Relaxed structures: Pnnm Pd2B(010) on Pm-3m BaSnO3(100)

6 cells of Pd2B(010) on 5 of BaSnO3(100), with [001] along [012]; the film is strained by −1.9% and −2.0% in the plane and +3.0% along its normal. The learned potential PET-MAD placed the film on the substrate, for up to three pairs of terminations. DFT then relaxed up to 6 Å on each side of the interface, with the rest of the substrate held and the rest of the film rigid, and the same atoms of each slab alone.

The interface (30 B, 25 Ba, 75 O, 60 Pd and 25 Sn atoms), relaxed in r2SCAN+rVV10:
215
Lattice="4.1233 8.2465 0 -8.2465 4.1233 0 0 0 46.08" pbc="T T F"
O -2.065 2.06 6.686
O -6.188 6.183 6.686
O -2.065 6.183 6.686
O 2.059 6.183 6.686
O -2.065 10.307 6.686
Ba -8.245 4.122 6.81
Ba -4.122 4.122 6.81
Ba 0.001 4.122 6.81
Ba -4.122 8.245 6.81
Ba 0.001 8.245 6.81
Sn -2.063 2.059 8.725
O 0 2.06 8.746
O -6.184 4.122 8.746
O -2.061 4.122 8.746
Sn -6.186 6.183 8.725
O -4.123 6.183 8.746
Sn -2.063 6.183 8.725
O 0 6.183 8.746
Sn 2.061 6.183 8.725
O -6.184 8.245 8.746
O -2.061 8.245 8.746
O 2.062 8.245 8.746
O -4.123 10.307 8.746
Sn -2.063 10.306 8.725
O 0 10.307 8.746
O -2.063 2.062 10.796
Ba -4.126 4.12 10.825
Ba -0.003 4.12 10.825
O -6.186 6.185 10.796
O -2.063 6.185 10.796
O 2.061 6.185 10.796
Ba -4.126 8.244 10.825
Ba -0.002 8.244 10.825
Ba 4.121 8.244 10.825
O -2.063 10.309 10.796
O -4.123 2.062 12.859
Sn -2.062 2.062 12.859
O 0 2.062 12.859
O -6.185 4.123 12.859
O -2.062 4.123 12.859
O 2.062 4.123 12.859
Sn -6.185 6.185 12.859
O -4.123 6.185 12.859
Sn -2.062 6.185 12.859
O 0 6.185 12.859
Sn 2.062 6.185 12.859
O -2.062 8.247 12.859
O 2.062 8.246 12.859
O -4.123 10.308 12.859
Sn -2.062 10.308 12.859
Ba 0 0 14.92
O -2.062 2.062 14.92
Ba -4.123 4.123 14.92
Ba 0 4.123 14.92
O -6.185 6.185 14.92
O -2.062 6.185 14.92
O 2.062 6.185 14.92
Ba -4.123 8.246 14.92
Ba 0 8.246 14.92
O -2.062 10.308 14.92
O -4.123 2.062 16.982
Sn -2.062 2.062 16.982
O 0 2.062 16.982
O -6.185 4.123 16.982
O -2.062 4.123 16.982
O 2.062 4.123 16.982
Sn -6.185 6.185 16.982
O -4.123 6.185 16.982
Sn -2.062 6.185 16.982
O 0 6.185 16.982
Sn 2.062 6.185 16.982
O -2.062 8.247 16.982
O 2.062 8.246 16.982
O -4.123 10.308 16.982
Sn -2.062 10.308 16.982
Ba 0 0 19.044
O -2.062 2.062 19.044
Ba -4.123 4.123 19.044
Ba 0 4.123 19.044
O -6.185 6.185 19.044
O -2.062 6.185 19.044
O 2.062 6.185 19.044
Ba -4.123 8.246 19.044
Ba 0 8.246 19.044
O -2.062 10.308 19.044
O -4.116 2.077 21.087
Sn -2.062 2.072 21.099
O -0.003 2.057 21.104
O -6.177 4.136 21.133
O -2.048 4.136 21.104
O 2.064 4.13 21.051
Sn -6.184 6.199 21.091
O -4.126 6.182 21.104
Sn -2.067 6.196 21.108
O -0.005 6.198 21.135
Sn 2.063 6.182 21.102
O 2.051 8.249 21.13
O -2.072 8.254 21.099
O -4.114 10.327 21.118
Sn -2.053 10.317 21.099
O -6.199 6.318 23.148
Ba 4.103 8.254 23.142
O -2.073 2.125 23.172
Ba -4.096 4.141 23.172
Ba -0.003 4.149 23.16
O 2.092 6.084 23.155
O -2.132 6.223 23.188
Ba -4.104 8.262 23.189
Ba -0.008 8.259 23.171
O -1.986 10.261 23.161
O -6.204 4.167 24.977
O 0.016 6.224 24.974
O 2.096 8.297 24.999
O -4.148 10.301 25.084
Sn -2.103 2.084 25.219
O -1.982 4.106 25.197
O -4.122 6.132 25.245
Sn -6.147 6.163 25.163
Sn -1.97 6.175 25.247
Sn 2.044 6.23 25.2
Sn -2.144 10.387 25.191
O -2.032 8.31 25.267
O 0.058 2.019 25.426
O -4.136 2.18 25.422
O 1.911 4.071 25.436
Pd 0.317 3.698 27.07
Pd -0.918 0.847 27.299
Pd -4.916 2.875 27.42
Pd -3.558 5.638 27.448
Pd -2.208 8.202 27.488
Pd 2.17 6.214 27.783
B -1.106 2.71 28.153
B -5.304 4.725 28.204
B 0.348 5.365 28.185
B 1.693 8.148 28.242
B -2.458 10.173 28.166
B -3.906 7.461 28.275
Pd -5.675 6.64 28.945
Pd -2.786 1.811 29.023
Pd -6.975 3.814 28.985
Pd -1.4 4.564 29.019
Pd -0.035 7.272 29.007
Pd -4.066 9.306 29.194
Pd -0.046 2.13 29.931
Pd -4.146 4.201 29.926
Pd -2.757 6.902 29.979
Pd -1.37 9.679 29.952
Pd 1.283 4.861 30.072
Pd 2.684 7.685 30.096
B -3.832 2.334 30.821
B -7.939 4.388 30.823
B -2.451 5.044 30.844
B -6.612 7.103 30.842
B -1.065 7.806 30.811
B -5.255 9.892 30.871
Pd -2.094 3.161 31.648
Pd -6.217 5.223 31.632
Pd -0.739 5.926 31.685
Pd -4.875 7.968 31.659
Pd 0.629 8.683 31.675
Pd -3.484 10.735 31.665
Pd -4.862 2.836 32.619
Pd -3.495 5.577 32.618
Pd -2.134 8.331 32.6
Pd -0.718 0.763 32.655
Pd 0.649 3.501 32.66
Pd 2.03 6.258 32.683
B -1.082 2.657 33.456
B -5.205 4.718 33.456
B 0.293 5.406 33.456
B -3.831 7.467 33.456
B 1.667 8.155 33.456
B -2.456 10.216 33.456
Pd -2.801 1.799 34.289
Pd -6.924 3.861 34.289
Pd -1.427 4.548 34.289
Pd -5.55 6.609 34.289
Pd -0.052 7.297 34.289
Pd -4.175 9.358 34.289
Pd -0.048 2.14 35.259
Pd -4.171 4.201 35.259
Pd 1.326 4.888 35.259
Pd -2.797 6.95 35.259
Pd 2.701 7.637 35.259
Pd -1.423 9.699 35.259
B -3.838 2.315 36.099
B -7.961 4.377 36.099
B -2.464 5.064 36.099
B -6.587 7.126 36.099
B -1.089 7.813 36.099
B -5.213 9.875 36.099
Pd -2.096 3.163 36.876
Pd -6.219 5.225 36.876
Pd -0.721 5.912 36.876
Pd -4.845 7.974 36.876
Pd 0.653 8.661 36.876
Pd -3.47 10.723 36.876
Pd -0.716 0.756 37.939
Pd -4.839 2.818 37.939
Pd 0.659 3.505 37.939
Pd -3.465 5.567 37.939
Pd 2.033 6.254 37.939
Pd -2.09 8.316 37.939
B -1.071 2.653 38.738
B -5.194 4.715 38.738
B 0.304 5.402 38.738
B -3.819 7.463 38.738
B 1.678 8.151 38.738
B -2.445 10.212 38.738
Pd -2.789 1.794 39.401
Pd -6.913 3.856 39.401
Pd -1.415 4.543 39.401
Pd -5.538 6.604 39.401
Pd -0.04 7.292 39.401
Pd -4.164 9.353 39.401

The strained slab of Pnnm Pd2B(010) alone (30 B and 60 Pd atoms), relaxed in r2SCAN+rVV10:
90
Lattice="4.1233 8.2465 0 -8.2465 4.1233 0 0 0 25.6" pbc="T T F"
Pd -0.71 0.802 6.901
Pd -4.834 2.864 6.901
Pd 0.664 3.551 6.901
Pd -3.459 5.613 6.901
Pd 2.038 6.3 6.901
Pd -2.085 8.362 6.901
B -1.083 2.706 7.532
B -5.206 4.768 7.532
B 0.292 5.455 7.532
B -3.832 7.517 7.532
B 1.666 8.204 7.532
B -2.457 10.266 7.532
Pd -2.785 1.84 8.352
Pd -6.908 3.901 8.352
Pd -1.411 4.589 8.352
Pd -5.534 6.65 8.352
Pd -0.036 7.337 8.352
Pd -4.16 9.399 8.352
Pd -0.034 2.182 9.361
Pd -4.158 4.244 9.361
Pd 1.34 4.931 9.361
Pd -2.783 6.993 9.361
Pd 2.715 7.68 9.361
Pd -1.409 9.742 9.361
B -3.813 2.353 10.176
B -7.936 4.415 10.176
B -2.438 5.102 10.176
B -6.562 7.164 10.176
B -1.064 7.851 10.176
B -5.187 9.913 10.176
Pd -2.084 3.207 10.985
Pd -6.208 5.269 10.985
Pd -0.71 5.956 10.985
Pd -4.833 8.018 10.985
Pd 0.664 8.705 10.985
Pd -3.459 10.767 10.985
Pd -0.716 0.805 11.972
Pd -4.84 2.867 11.972
Pd 0.658 3.554 11.972
Pd -3.465 5.616 11.972
Pd 2.032 6.303 11.972
Pd -2.091 8.365 11.972
B -1.063 2.696 12.79
B -5.186 4.758 12.79
B 0.311 5.445 12.79
B -3.812 7.507 12.79
B 1.686 8.194 12.79
B -2.437 10.256 12.79
Pd -2.782 1.839 13.622
Pd -6.905 3.9 13.622
Pd -1.408 4.587 13.622
Pd -5.531 6.649 13.622
Pd -0.033 7.336 13.622
Pd -4.157 9.398 13.622
Pd -0.029 2.179 14.592
Pd -4.153 4.241 14.592
Pd 1.345 4.928 14.592
Pd -2.778 6.99 14.592
Pd 2.72 7.677 14.592
Pd -1.404 9.739 14.592
B -3.819 2.355 15.433
B -7.943 4.417 15.433
B -2.445 5.104 15.433
B -6.568 7.165 15.433
B -1.07 7.853 15.433
B -5.194 9.914 15.433
Pd -2.077 3.203 16.21
Pd -6.2 5.264 16.21
Pd -0.703 5.952 16.21
Pd -4.826 8.013 16.21
Pd 0.672 8.7 16.21
Pd -3.451 10.762 16.21
Pd -0.697 0.796 17.273
Pd -4.82 2.857 17.273
Pd 0.677 3.545 17.273
Pd -3.446 5.606 17.273
Pd 2.052 6.293 17.273
Pd -2.071 8.355 17.273
B -1.052 2.693 18.072
B -5.175 4.754 18.072
B 0.322 5.441 18.072
B -3.801 7.503 18.072
B 1.697 8.19 18.072
B -2.426 10.252 18.072
Pd -2.771 1.834 18.735
Pd -6.894 3.895 18.735
Pd -1.396 4.582 18.735
Pd -5.519 6.644 18.735
Pd -0.022 7.331 18.735
Pd -4.145 9.393 18.735

The interface (30 B, 25 Ba, 75 O, 60 Pd and 25 Sn atoms), relaxed in r2SCAN+rVV10:
215
Lattice="4.1233 8.2465 0 -8.2465 4.1233 0 0 0 46.08" pbc="T T F"
O -0.001 2.059 6.54
O -6.182 4.122 6.539
O -2.059 4.122 6.539
O -4.124 6.182 6.54
O -0.001 6.182 6.54
O -6.182 8.245 6.539
O -2.059 8.245 6.539
O 2.064 8.245 6.539
O -4.124 10.306 6.54
O -0.001 10.306 6.54
Sn -2.063 2.06 6.558
Sn -6.187 6.184 6.558
Sn -2.063 6.184 6.558
Sn 2.06 6.184 6.558
Sn -2.063 10.307 6.558
Ba -4.125 4.12 8.531
Ba -0.002 4.12 8.531
Ba -4.125 8.243 8.531
Ba -0.002 8.243 8.531
Ba 4.122 8.243 8.531
O -2.062 2.061 8.584
O -6.185 6.184 8.584
O -2.062 6.184 8.584
O 2.062 6.184 8.584
O -2.062 10.307 8.584
O -4.123 2.061 10.64
Sn -2.061 2.06 10.646
O 0.001 2.061 10.64
O -6.183 4.122 10.641
O -2.059 4.122 10.641
Sn -6.184 6.183 10.646
O -4.123 6.184 10.64
Sn -2.061 6.183 10.646
O 0.001 6.184 10.64
Sn 2.062 6.183 10.646
O -6.183 8.245 10.641
O -2.059 8.245 10.641
O 2.064 8.245 10.641
O -4.122 10.308 10.64
Sn -2.061 10.306 10.646
Ba 0 0 12.701
O -2.062 2.062 12.701
Ba -4.123 4.123 12.701
Ba 0 4.123 12.701
O -6.185 6.185 12.701
O -2.062 6.185 12.701
O 2.062 6.185 12.701
Ba -4.123 8.246 12.701
Ba 0 8.246 12.701
O -2.062 10.308 12.701
O -4.123 2.062 14.762
Sn -2.062 2.062 14.762
O 0 2.062 14.762
O -6.185 4.123 14.762
O -2.062 4.123 14.762
O 2.062 4.123 14.762
Sn -6.185 6.185 14.762
O -4.123 6.185 14.762
Sn -2.062 6.185 14.762
O 0 6.185 14.762
Sn 2.062 6.185 14.762
O -2.062 8.247 14.762
O 2.062 8.246 14.762
O -4.123 10.308 14.762
Sn -2.062 10.308 14.762
Ba 0 0 16.824
O -2.062 2.062 16.824
Ba -4.123 4.123 16.824
Ba 0 4.123 16.824
O -6.185 6.185 16.824
O -2.062 6.185 16.824
O 2.062 6.185 16.824
Ba -4.123 8.246 16.824
Ba 0 8.246 16.824
O -2.062 10.308 16.824
O -4.123 2.062 18.886
Sn -2.062 2.062 18.886
O 0 2.062 18.886
O -6.185 4.123 18.886
O -2.062 4.123 18.886
O 2.062 4.123 18.886
Sn -6.185 6.185 18.886
O -4.123 6.185 18.886
Sn -2.062 6.185 18.886
O 0 6.185 18.886
Sn 2.062 6.185 18.886
O -2.062 8.247 18.886
O 2.062 8.246 18.886
O -4.123 10.308 18.886
Sn -2.062 10.308 18.886
O -2.053 2.049 20.93
Ba -4.119 4.128 20.922
Ba 0.002 4.142 20.929
O -6.184 6.191 20.943
Ba -4.123 8.244 20.93
Ba 0 8.232 20.928
O -2.08 10.275 20.941
Ba -4.121 12.36 20.924
O -2.037 6.203 20.962
O 2.06 6.207 20.963
O 0.013 10.284 22.938
Sn -2.058 2.058 22.967
O -0.016 2.058 22.977
O -6.184 4.099 22.967
O -2.054 4.135 22.979
O 2.032 4.152 22.99
Sn -6.205 6.184 22.988
O -4.124 6.191 22.98
Sn -2.068 6.191 23.048
Sn 2.088 6.207 23.043
O -4.103 10.296 23.045
Sn -2.046 10.275 22.993
O 0.009 6.216 23.088
O -2.064 8.232 23.069
O 2.089 8.248 23.061
Ba -4.155 4.135 24.927
O -2.127 2.135 24.991
Ba -8.066 4.135 25.025
Ba -0.011 4.173 24.977
O -6.213 6.183 24.997
Ba -4.318 8.142 24.997
O -1.924 10.359 25.034
O -2.082 6.131 25.149
O 2.131 6.177 25.138
Ba 0.04 8.206 25.057
Pd -1.705 1.956 26.965
Pd -2.298 9.639 26.959
Pd -2.807 6.281 27.327
Pd 2.284 6.72 27.325
Pd 1.235 3.864 27.892
Pd -4.112 3.266 27.961
B -3.123 8.123 28.173
B 2.231 8.621 28.245
B -4.363 5.277 28.292
B -0.597 3.013 28.373
B 0.781 5.836 28.351
B -1.89 10.847 28.497
Pd -6.265 4.536 29.096
Pd -0.945 4.981 29.086
Pd -4.762 7.122 29.131
Pd 0.584 7.745 29.208
Pd -3.528 9.834 29.289
Pd -2.125 2.148 29.484
Pd -2.117 7.44 30.014
Pd 3.38 8.066 29.977
Pd 1.944 5.373 30.132
Pd 0.529 2.62 30.218
Pd -3.573 4.743 30.244
Pd -0.86 10.189 30.258
B -7.362 4.858 30.942
B -5.93 7.597 30.923
B -1.84 5.579 30.966
B -0.488 8.283 30.988
B -4.627 10.37 31.025
B -3.26 2.819 31.093
Pd -1.5 3.686 31.842
Pd -5.635 5.722 31.812
Pd -0.122 6.397 31.802
Pd -4.211 8.445 31.782
Pd 1.253 9.118 31.839
Pd -2.9 11.243 31.824
Pd -0.139 1.248 32.772
Pd 1.266 3.999 32.779
Pd -2.862 6.06 32.806
Pd 2.627 6.73 32.813
Pd -1.5 8.805 32.796
Pd -4.238 3.307 32.864
B -0.474 3.139 33.614
B -4.597 5.201 33.614
B 0.901 5.888 33.614
B -3.223 7.95 33.614
B 2.275 8.637 33.614
B -1.848 10.699 33.614
Pd -2.193 2.282 34.446
Pd -6.316 4.343 34.446
Pd -0.819 5.031 34.446
Pd -4.942 7.092 34.446
Pd 0.556 7.779 34.446
Pd -3.568 9.841 34.446
Pd 0.56 2.622 35.416
Pd -3.564 4.684 35.416
Pd 1.934 5.371 35.416
Pd -2.189 7.433 35.416
Pd 3.309 8.12 35.416
Pd -0.815 10.182 35.416
B -3.23 2.798 36.257
B -7.354 4.86 36.257
B -1.856 5.547 36.257
B -5.979 7.609 36.257
B -0.481 8.296 36.257
B -4.605 10.358 36.257
Pd -1.488 3.646 37.034
Pd -5.611 5.707 37.034
Pd -0.114 6.395 37.034
Pd -4.237 8.456 37.034
Pd 1.261 9.143 37.034
Pd -2.862 11.205 37.034
Pd -0.108 1.239 38.097
Pd -4.231 3.301 38.097
Pd 1.266 3.988 38.097
Pd -2.857 6.049 38.097
Pd 2.641 6.737 38.097
Pd -1.482 8.798 38.097
B -0.463 3.136 38.896
B -4.586 5.197 38.896
B 0.912 5.885 38.896
B -3.212 7.946 38.896
B 2.286 8.633 38.896
B -1.837 10.695 38.896
Pd -2.181 2.277 39.559
Pd -6.305 4.338 39.559
Pd -0.807 5.026 39.559
Pd -4.93 7.087 39.559
Pd 0.567 7.774 39.559
Pd -3.556 9.836 39.559
